Relaxed structures from a DFT study of O2 adsorbed on Ru(0001) precovered with 1.3 dmbd per nm²

They can include metastable forms and reference structures, such as a clean host or a free molecule. Learned potentials proposed many of the starting structures, and made any amorphous part.

A slab (C12H20O2Ru100), relaxed in rev-vdW-DF2 with the first 50 atoms held:
134
Lattice="13.5531 0 0 -6.7765 11.7373 0 0 0 25" pbc="T T F"
Ru 0 1.565 6
Ru 2.711 1.565 6
Ru 5.421 1.565 6
Ru 8.132 1.565 6
Ru 10.842 1.565 6
Ru -1.355 3.912 6
Ru 1.355 3.912 6
Ru 4.066 3.912 6
Ru 6.777 3.912 6
Ru 9.487 3.912 6
Ru -2.711 6.26 6
Ru 0 6.26 6
Ru 2.711 6.26 6
Ru 5.421 6.26 6
Ru 8.132 6.26 6
Ru -4.066 8.607 6
Ru -1.355 8.607 6
Ru 1.355 8.607 6
Ru 4.066 8.607 6
Ru 6.776 8.607 6
Ru -5.421 10.955 6
Ru -2.711 10.955 6
Ru 0 10.955 6
Ru 2.711 10.955 6
Ru 5.421 10.955 6
Ru 1.355 0.782 8.138
Ru 4.066 0.782 8.138
Ru 6.777 0.782 8.138
Ru 9.487 0.782 8.138
Ru 12.198 0.782 8.138
Ru 0 3.13 8.138
Ru 2.711 3.13 8.138
Ru 5.421 3.13 8.138
Ru 8.132 3.13 8.138
Ru 10.843 3.13 8.138
Ru -1.355 5.477 8.138
Ru 1.355 5.477 8.138
Ru 4.066 5.477 8.138
Ru 6.777 5.477 8.138
Ru 9.487 5.477 8.138
Ru -2.711 7.825 8.138
Ru 0 7.825 8.138
Ru 2.711 7.825 8.138
Ru 5.421 7.825 8.138
Ru 8.132 7.825 8.138
Ru -4.066 10.172 8.138
Ru -1.355 10.172 8.138
Ru 1.355 10.172 8.138
Ru 4.066 10.172 8.138
Ru 6.777 10.172 8.138
Ru -0.003 1.56 10.26
Ru 2.704 1.561 10.273
Ru 5.431 1.565 10.259
Ru 8.125 1.557 10.283
Ru 10.843 1.565 10.28
Ru -1.358 3.913 10.265
Ru 1.347 3.91 10.276
Ru 4.064 3.922 10.281
Ru 6.784 3.92 10.273
Ru 9.496 3.916 10.282
Ru -2.71 6.26 10.265
Ru 0.002 6.26 10.268
Ru 2.716 6.268 10.262
Ru 5.423 6.263 10.27
Ru 8.121 6.265 10.274
Ru -4.07 8.612 10.27
Ru -1.359 8.597 10.282
Ru 1.371 8.598 10.27
Ru 4.069 8.609 10.263
Ru 6.771 8.603 10.276
Ru -5.415 10.957 10.273
Ru -2.715 10.954 10.271
Ru -0.001 10.953 10.271
Ru 2.699 10.963 10.263
Ru 5.416 10.961 10.273
Ru 1.317 0.763 12.323
Ru 9.509 0.795 12.334
Ru 12.216 0.837 12.334
Ru 2.728 3.123 12.336
Ru 10.807 3.116 12.34
Ru 5.417 3.174 12.335
Ru 8.165 3.152 12.329
Ru 4.047 5.467 12.334
Ru 6.813 5.462 12.332
Ru 9.449 5.461 12.338
Ru 8.194 7.816 12.329
Ru -4.09 10.163 12.326
Ru -1.362 10.169 12.33
Ru 1.352 10.159 12.307
Ru 4.066 10.229 12.346
Ru 4.061 0.791 12.402
Ru 6.81 0.78 12.419
Ru -0.03 3.176 12.395
Ru 1.354 5.401 12.371
Ru -2.693 7.766 12.392
Ru 2.673 7.83 12.4
Ru 5.425 7.835 12.406
Ru -0.042 7.865 12.38
Ru 6.792 10.195 12.354
Ru -1.32 5.501 12.546
O 0.096 4.634 13.776
O -1.351 7.157 13.774
C 4.181 2.264 14.131
C 5.307 9.338 14.114
H 5.082 2.923 14.338
H 4.409 10.01 14.32
C 4.325 0.859 14.536
H 4.417 5.206 14.513
C 5.168 7.943 14.546
H -1.658 9.842 14.459
H 6.201 9.854 14.532
C 5.663 0.266 14.593
C 6.874 1.026 14.6
H 3.285 2.769 14.555
C 3.839 7.337 14.606
C 2.612 8.075 14.581
H 2.635 9.14 14.829
H 6.84 2.088 14.86
H 7.757 0.517 14.996
H 1.736 7.553 14.978
H 0.011 10.199 15.039
C -1.024 10.563 15.043
H 2.258 0.735 15.148
H 2.728 5.532 15.073
C 3.758 5.907 15.089
H 7.239 7.839 15.148
H 6.41 6.278 15.229
H -3.675 10.915 15.212
C 3.223 0.259 15.382
C 6.278 7.359 15.391
H 4.14 5.843 16.125
H -1.421 10.465 16.071
H 3.434 0.416 16.458
H 6.073 7.522 16.467

A slab (C12H20O2Ru100), relaxed in rev-vdW-DF2 with the first 50 atoms held:
134
Lattice="13.5531 0 0 -6.7765 11.7373 0 0 0 25" pbc="T T F"
Ru 0 1.565 6
Ru 2.711 1.565 6
Ru 5.421 1.565 6
Ru 8.132 1.565 6
Ru 10.842 1.565 6
Ru -1.355 3.912 6
Ru 1.355 3.912 6
Ru 4.066 3.912 6
Ru 6.777 3.912 6
Ru 9.487 3.912 6
Ru -2.711 6.26 6
Ru 0 6.26 6
Ru 2.711 6.26 6
Ru 5.421 6.26 6
Ru 8.132 6.26 6
Ru -4.066 8.607 6
Ru -1.355 8.607 6
Ru 1.355 8.607 6
Ru 4.066 8.607 6
Ru 6.776 8.607 6
Ru -5.421 10.955 6
Ru -2.711 10.955 6
Ru 0 10.955 6
Ru 2.711 10.955 6
Ru 5.421 10.955 6
Ru 1.355 0.782 8.138
Ru 4.066 0.782 8.138
Ru 6.777 0.782 8.138
Ru 9.487 0.782 8.138
Ru 12.198 0.782 8.138
Ru 0 3.13 8.138
Ru 2.711 3.13 8.138
Ru 5.421 3.13 8.138
Ru 8.132 3.13 8.138
Ru 10.843 3.13 8.138
Ru -1.355 5.477 8.138
Ru 1.355 5.477 8.138
Ru 4.066 5.477 8.138
Ru 6.777 5.477 8.138
Ru 9.487 5.477 8.138
Ru -2.711 7.825 8.138
Ru 0 7.825 8.138
Ru 2.711 7.825 8.138
Ru 5.421 7.825 8.138
Ru 8.132 7.825 8.138
Ru -4.066 10.172 8.138
Ru -1.355 10.172 8.138
Ru 1.355 10.172 8.138
Ru 4.066 10.172 8.138
Ru 6.777 10.172 8.138
Ru 8.129 1.561 10.243
Ru -2.713 10.955 10.237
Ru -0.006 1.577 10.257
Ru 2.707 1.562 10.28
Ru 5.435 1.574 10.284
Ru 10.836 1.551 10.308
Ru -1.349 3.923 10.271
Ru 1.345 3.905 10.266
Ru 4.064 3.912 10.27
Ru 6.779 3.913 10.277
Ru 9.483 3.912 10.281
Ru -2.717 6.256 10.262
Ru 0.005 6.257 10.271
Ru 2.715 6.256 10.261
Ru 5.414 6.261 10.279
Ru 8.144 6.256 10.284
Ru -4.075 8.62 10.274
Ru -1.352 8.626 10.271
Ru 1.363 8.595 10.27
Ru 4.066 8.603 10.268
Ru 6.778 8.599 10.278
Ru -5.401 10.948 10.283
Ru -0.005 10.961 10.275
Ru 2.713 10.963 10.287
Ru 5.424 10.956 10.258
Ru 4.095 0.808 12.35
Ru 12.161 0.764 12.342
Ru 0.036 3.14 12.327
Ru 2.706 3.149 12.333
Ru 10.896 3.12 12.338
Ru 5.365 3.169 12.331
Ru 1.399 5.458 12.321
Ru 4.061 5.479 12.335
Ru 6.765 5.47 12.334
Ru -0.03 7.826 12.345
Ru 5.46 7.788 12.337
Ru 8.098 7.827 12.327
Ru -2.689 7.852 12.322
Ru -1.304 10.209 12.338
Ru 6.734 10.151 12.345
Ru 1.338 0.771 12.431
Ru 6.758 0.759 12.383
Ru 9.549 0.771 12.398
Ru 8.106 3.197 12.375
Ru -1.345 5.49 12.402
Ru 9.456 5.48 12.413
Ru 2.728 7.851 12.404
Ru 1.364 10.076 12.39
Ru 4.003 10.154 12.401
Ru -4.042 10.166 12.465
O 8.146 1.595 13.562
O 2.715 9.373 13.761
C -1.452 6.986 14.122
C -2.932 11.097 14.143
C -6.618 11.6 14.122
H 6.696 10.476 14.249
H 4.094 0.483 14.252
H -2.355 7.645 14.319
H 11.148 2.826 14.43
C 1.523 0.201 14.506
C -1.594 5.585 14.541
H -0.561 7.503 14.547
C -4.297 10.776 14.529
H 12.889 0.427 14.606
C 10.625 4.987 14.601
C 9.41 5.741 14.593
H -2.111 10.532 14.626
H 9.442 6.804 14.845
C 10.536 3.548 15.047
H 8.527 5.231 14.989
H 9.502 3.187 15.072
H 0.477 5.466 15.146
H -0.374 3.916 15.236
H 2.741 1.75 15.439
H 1.005 2.105 15.4
C -0.49 4.998 15.391
H 8.055 9.195 15.437
C 1.742 1.299 15.526
H -3.74 8.956 15.569
C -4.538 9.713 15.582
H 10.972 3.436 16.056
H -0.695 5.171 16.465
H 1.639 0.892 16.551
H -4.551 10.172 16.588

A slab (C12H20O2Ru100), relaxed in rev-vdW-DF2 with the first 50 atoms held:
134
Lattice="13.5531 0 0 -6.7765 11.7373 0 0 0 25" pbc="T T F"
Ru 0 1.565 6
Ru 2.711 1.565 6
Ru 5.421 1.565 6
Ru 8.132 1.565 6
Ru 10.842 1.565 6
Ru -1.355 3.912 6
Ru 1.355 3.912 6
Ru 4.066 3.912 6
Ru 6.777 3.912 6
Ru 9.487 3.912 6
Ru -2.711 6.26 6
Ru 0 6.26 6
Ru 2.711 6.26 6
Ru 5.421 6.26 6
Ru 8.132 6.26 6
Ru -4.066 8.607 6
Ru -1.355 8.607 6
Ru 1.355 8.607 6
Ru 4.066 8.607 6
Ru 6.776 8.607 6
Ru -5.421 10.955 6
Ru -2.711 10.955 6
Ru 0 10.955 6
Ru 2.711 10.955 6
Ru 5.421 10.955 6
Ru 1.355 0.782 8.138
Ru 4.066 0.782 8.138
Ru 6.777 0.782 8.138
Ru 9.487 0.782 8.138
Ru 12.198 0.782 8.138
Ru 0 3.13 8.138
Ru 2.711 3.13 8.138
Ru 5.421 3.13 8.138
Ru 8.132 3.13 8.138
Ru 10.843 3.13 8.138
Ru -1.355 5.477 8.138
Ru 1.355 5.477 8.138
Ru 4.066 5.477 8.138
Ru 6.777 5.477 8.138
Ru 9.487 5.477 8.138
Ru -2.711 7.825 8.138
Ru 0 7.825 8.138
Ru 2.711 7.825 8.138
Ru 5.421 7.825 8.138
Ru 8.132 7.825 8.138
Ru -4.066 10.172 8.138
Ru -1.355 10.172 8.138
Ru 1.355 10.172 8.138
Ru 4.066 10.172 8.138
Ru 6.777 10.172 8.138
Ru -2.72 10.948 10.233
Ru -0.009 1.558 10.258
Ru 2.72 1.551 10.287
Ru 5.408 1.57 10.267
Ru 8.133 1.572 10.265
Ru 10.838 1.562 10.273
Ru -1.354 3.916 10.279
Ru 1.353 3.915 10.27
Ru 4.074 3.92 10.28
Ru 6.784 3.905 10.285
Ru 9.488 3.914 10.265
Ru -2.71 6.259 10.265
Ru 0.005 6.264 10.279
Ru 2.712 6.267 10.259
Ru 5.42 6.26 10.283
Ru 8.124 6.265 10.269
Ru -4.081 8.6 10.258
Ru -1.355 8.604 10.272
Ru 1.364 8.604 10.268
Ru 4.07 8.606 10.28
Ru 6.771 8.607 10.274
Ru -0.003 10.943 10.267
Ru -5.422 10.96 10.277
Ru 2.712 10.956 10.272
Ru 5.415 10.962 10.271
Ru 6.777 0.761 12.319
Ru 12.223 0.769 12.324
Ru 10.836 3.138 12.334
Ru 5.4 3.162 12.326
Ru 4.046 5.484 12.334
Ru 6.768 5.488 12.336
Ru 9.44 5.497 12.316
Ru 2.698 7.805 12.329
Ru 5.422 7.831 12.344
Ru 8.143 7.822 12.329
Ru -4.09 10.138 12.338
Ru 1.343 10.129 12.342
Ru 4.099 10.149 12.334
Ru -1.35 10.183 12.336
Ru 6.746 10.172 12.333
Ru 4.091 0.756 12.444
Ru 9.478 0.775 12.406
Ru 2.745 3.129 12.353
Ru -0.057 3.194 12.363
Ru 8.122 3.156 12.431
Ru 1.383 5.455 12.417
Ru -2.684 7.742 12.366
Ru -0.04 7.887 12.41
Ru 1.376 0.797 12.454
Ru -1.303 5.509 12.515
O 0.081 4.666 13.759
O -1.369 7.145 13.764
C 8.166 0.18 14.137
C -2.859 10.965 14.072
C 1.642 2.158 14.22
H -3.711 10.189 14.216
H 7.132 0.619 14.304
H 2.477 2.945 14.276
C 3.539 0.568 14.515
C 2.057 0.819 14.541
C 9.282 1.032 14.544
H 11.232 3.129 14.46
H -1.944 10.516 14.527
C 9.1 2.49 14.591
C 7.822 3.128 14.608
H 1.401 10.892 14.562
H 0.758 2.566 14.723
H 6.933 2.547 14.864
C 10.286 3.31 15.042
H 7.796 4.151 14.995
H 10.071 4.386 15.026
H 11.347 0.862 15.231
H 3.675 11.071 15.189
H 0.161 0.266 15.432
C 10.359 0.409 15.405
H -5.438 10.679 15.398
C 1.229 0.028 15.534
H 4.323 2.359 15.477
H 5.408 0.949 15.551
C 4.356 1.264 15.584
H 10.568 3.03 16.074
H 10.111 0.527 16.477
H 1.543 0.276 16.566
H 3.962 1.012 16.586

A slab (C12H20O2Ru100), relaxed in rev-vdW-DF2 with the first 50 atoms held:
134
Lattice="13.5531 0 0 -6.7765 11.7373 0 0 0 25" pbc="T T F"
Ru 0 1.565 6
Ru 2.711 1.565 6
Ru 5.421 1.565 6
Ru 8.132 1.565 6
Ru 10.842 1.565 6
Ru -1.355 3.912 6
Ru 1.355 3.912 6
Ru 4.066 3.912 6
Ru 6.777 3.912 6
Ru 9.487 3.912 6
Ru -2.711 6.26 6
Ru 0 6.26 6
Ru 2.711 6.26 6
Ru 5.421 6.26 6
Ru 8.132 6.26 6
Ru -4.066 8.607 6
Ru -1.355 8.607 6
Ru 1.355 8.607 6
Ru 4.066 8.607 6
Ru 6.776 8.607 6
Ru -5.421 10.955 6
Ru -2.711 10.955 6
Ru 0 10.955 6
Ru 2.711 10.955 6
Ru 5.421 10.955 6
Ru 1.355 0.782 8.138
Ru 4.066 0.782 8.138
Ru 6.777 0.782 8.138
Ru 9.487 0.782 8.138
Ru 12.198 0.782 8.138
Ru 0 3.13 8.138
Ru 2.711 3.13 8.138
Ru 5.421 3.13 8.138
Ru 8.132 3.13 8.138
Ru 10.843 3.13 8.138
Ru -1.355 5.477 8.138
Ru 1.355 5.477 8.138
Ru 4.066 5.477 8.138
Ru 6.777 5.477 8.138
Ru 9.487 5.477 8.138
Ru -2.711 7.825 8.138
Ru 0 7.825 8.138
Ru 2.711 7.825 8.138
Ru 5.421 7.825 8.138
Ru 8.132 7.825 8.138
Ru -4.066 10.172 8.138
Ru -1.355 10.172 8.138
Ru 1.355 10.172 8.138
Ru 4.066 10.172 8.138
Ru 6.777 10.172 8.138
Ru -1.356 8.608 10.248
Ru 6.778 8.612 10.242
Ru -0.007 1.568 10.253
Ru 2.719 1.557 10.281
Ru 5.418 1.563 10.279
Ru 8.132 1.561 10.275
Ru 10.842 1.565 10.273
Ru -1.36 3.902 10.271
Ru 1.35 3.916 10.265
Ru 4.071 3.916 10.274
Ru 6.778 3.902 10.257
Ru 9.479 3.918 10.271
Ru -2.718 6.268 10.273
Ru 0.009 6.265 10.28
Ru 2.709 6.268 10.252
Ru 5.425 6.275 10.283
Ru 8.125 6.25 10.28
Ru -4.049 8.592 10.296
Ru 1.359 8.597 10.283
Ru 4.066 8.604 10.275
Ru -5.431 10.965 10.285
Ru -2.699 10.952 10.257
Ru -0.006 10.956 10.279
Ru 2.72 10.959 10.269
Ru 5.426 10.957 10.273
Ru 6.799 0.777 12.333
Ru 9.488 0.783 12.338
Ru 12.188 0.779 12.326
Ru 2.714 3.125 12.338
Ru 5.434 3.117 12.333
Ru 8.155 3.116 12.332
Ru 10.779 3.11 12.335
Ru 4.027 5.466 12.338
Ru 9.532 5.471 12.336
Ru 2.661 7.815 12.33
Ru 8.175 7.807 12.347
Ru -4.09 10.189 12.332
Ru 1.415 10.198 12.326
Ru 4.043 10.188 12.331
Ru 6.749 10.191 12.346
Ru 1.367 0.795 12.428
Ru -0.044 3.177 12.396
Ru -1.346 5.392 12.379
Ru 1.315 5.512 12.409
Ru 6.734 5.467 12.44
Ru -2.768 7.754 12.394
Ru 0.073 7.823 12.39
Ru 5.427 7.856 12.438
Ru -1.318 10.23 12.402
Ru 4.095 0.763 12.462
O -1.348 8.562 13.54
O -0.003 4.755 13.751
C 5.402 4.948 14.147
C 6.784 8.4 14.107
C 1.559 2.258 14.154
H 2.409 3.037 14.241
H 7.877 8.055 14.243
H -3.768 10.292 14.234
C -2.92 11.076 14.16
H 4.305 5.287 14.254
C 3.446 0.676 14.535
C 1.964 0.917 14.517
C 6.356 5.978 14.518
C 5.818 7.384 14.507
H 5.508 3.96 14.631
H 6.683 9.402 14.572
H 0.684 2.682 14.668
H -2.039 10.656 14.671
H 0.057 0.334 15.378
H 7.775 4.599 15.406
H 8.318 6.286 15.422
H 3.863 7.108 15.433
H 4.433 8.787 15.408
H 5.332 1.239 15.453
C 7.435 5.638 15.525
C 4.757 7.743 15.527
H -5.44 10.841 15.549
C 1.133 0.184 15.552
C 4.253 1.404 15.591
H 4.064 2.488 15.571
H 1.372 0.564 16.563
H 3.972 1.04 16.597
H 7.042 5.761 16.553
H 5.158 7.615 16.551

A slab (C12H20O2Ru100), relaxed in rev-vdW-DF2 with the first 50 atoms held:
134
Lattice="13.5531 0 0 -6.7765 11.7373 0 0 0 25" pbc="T T F"
Ru 0 1.565 6
Ru 2.711 1.565 6
Ru 5.421 1.565 6
Ru 8.132 1.565 6
Ru 10.842 1.565 6
Ru -1.355 3.912 6
Ru 1.355 3.912 6
Ru 4.066 3.912 6
Ru 6.777 3.912 6
Ru 9.487 3.912 6
Ru -2.711 6.26 6
Ru 0 6.26 6
Ru 2.711 6.26 6
Ru 5.421 6.26 6
Ru 8.132 6.26 6
Ru -4.066 8.607 6
Ru -1.355 8.607 6
Ru 1.355 8.607 6
Ru 4.066 8.607 6
Ru 6.776 8.607 6
Ru -5.421 10.955 6
Ru -2.711 10.955 6
Ru 0 10.955 6
Ru 2.711 10.955 6
Ru 5.421 10.955 6
Ru 1.355 0.782 8.138
Ru 4.066 0.782 8.138
Ru 6.777 0.782 8.138
Ru 9.487 0.782 8.138
Ru 12.198 0.782 8.138
Ru 0 3.13 8.138
Ru 2.711 3.13 8.138
Ru 5.421 3.13 8.138
Ru 8.132 3.13 8.138
Ru 10.843 3.13 8.138
Ru -1.355 5.477 8.138
Ru 1.355 5.477 8.138
Ru 4.066 5.477 8.138
Ru 6.777 5.477 8.138
Ru 9.487 5.477 8.138
Ru -2.711 7.825 8.138
Ru 0 7.825 8.138
Ru 2.711 7.825 8.138
Ru 5.421 7.825 8.138
Ru 8.132 7.825 8.138
Ru -4.066 10.172 8.138
Ru -1.355 10.172 8.138
Ru 1.355 10.172 8.138
Ru 4.066 10.172 8.138
Ru 6.777 10.172 8.138
Ru 5.421 6.256 10.234
Ru -0.006 1.572 10.273
Ru 2.706 1.574 10.276
Ru 5.423 1.562 10.274
Ru 8.13 1.57 10.269
Ru 10.85 1.57 10.258
Ru -1.365 3.91 10.268
Ru 1.355 3.91 10.276
Ru 4.062 3.901 10.274
Ru 6.779 3.917 10.282
Ru 9.496 3.9 10.277
Ru -2.718 6.269 10.266
Ru 0.014 6.274 10.269
Ru 2.709 6.266 10.291
Ru 8.124 6.255 10.281
Ru -4.059 8.611 10.279
Ru -1.355 8.618 10.256
Ru 1.345 8.6 10.256
Ru 4.077 8.599 10.28
Ru 6.77 8.608 10.271
Ru -5.422 10.955 10.287
Ru -2.707 10.962 10.271
Ru -0.021 10.957 10.291
Ru 2.711 10.964 10.273
Ru 5.434 10.957 10.282
Ru 1.374 0.765 12.331
Ru 4.058 0.793 12.337
Ru 6.79 0.804 12.34
Ru 9.455 0.806 12.312
Ru 12.209 0.751 12.336
Ru 2.755 3.11 12.333
Ru 5.426 3.091 12.335
Ru 8.111 3.131 12.331
Ru 4.057 5.442 12.35
Ru -1.346 5.512 12.321
Ru 1.36 5.487 12.346
Ru 9.454 5.496 12.322
Ru -2.748 7.804 12.315
Ru 8.167 7.836 12.333
Ru -4.091 10.182 12.333
Ru 1.388 10.225 12.31
Ru 4.055 10.213 12.344
Ru 6.817 10.179 12.336
Ru 10.816 3.139 12.435
Ru 0.002 3.154 12.408
Ru 6.806 5.474 12.355
Ru 2.743 7.845 12.44
Ru 5.445 7.81 12.435
Ru -0.025 7.868 12.402
Ru -1.336 10.169 12.44
C -0.125 4.639 14.113
C 5.252 6.346 14.095
C 2.953 9.274 14.145
H 4.397 5.573 14.231
H -1.008 5.333 14.303
O -0.413 8.301 14.277
O -1.069 9.586 14.296
H 3.798 10.054 14.257
H 0.776 5.142 14.526
C 4.862 7.692 14.505
C 3.374 7.935 14.523
H 12.433 0.537 14.612
C 11.907 2.687 14.626
C -0.296 3.252 14.552
C 10.714 3.474 14.604
H 6.162 5.915 14.568
H 2.041 9.675 14.626
H 10.768 4.543 14.83
H 9.817 2.994 15.004
H 10.747 0.921 15.104
C 11.786 1.273 15.147
H 1.77 3.097 15.162
H 0.895 1.562 15.268
C 0.795 2.649 15.41
H 6.772 8.186 15.405
H 5.594 9.512 15.448
H 2.721 6.107 15.51
H 1.488 7.405 15.454
C 5.705 8.419 15.531
C 2.561 7.194 15.565
H 12.124 1.236 16.2
H 0.591 2.838 16.481
H 2.87 7.522 16.576
H 5.399 8.125 16.553
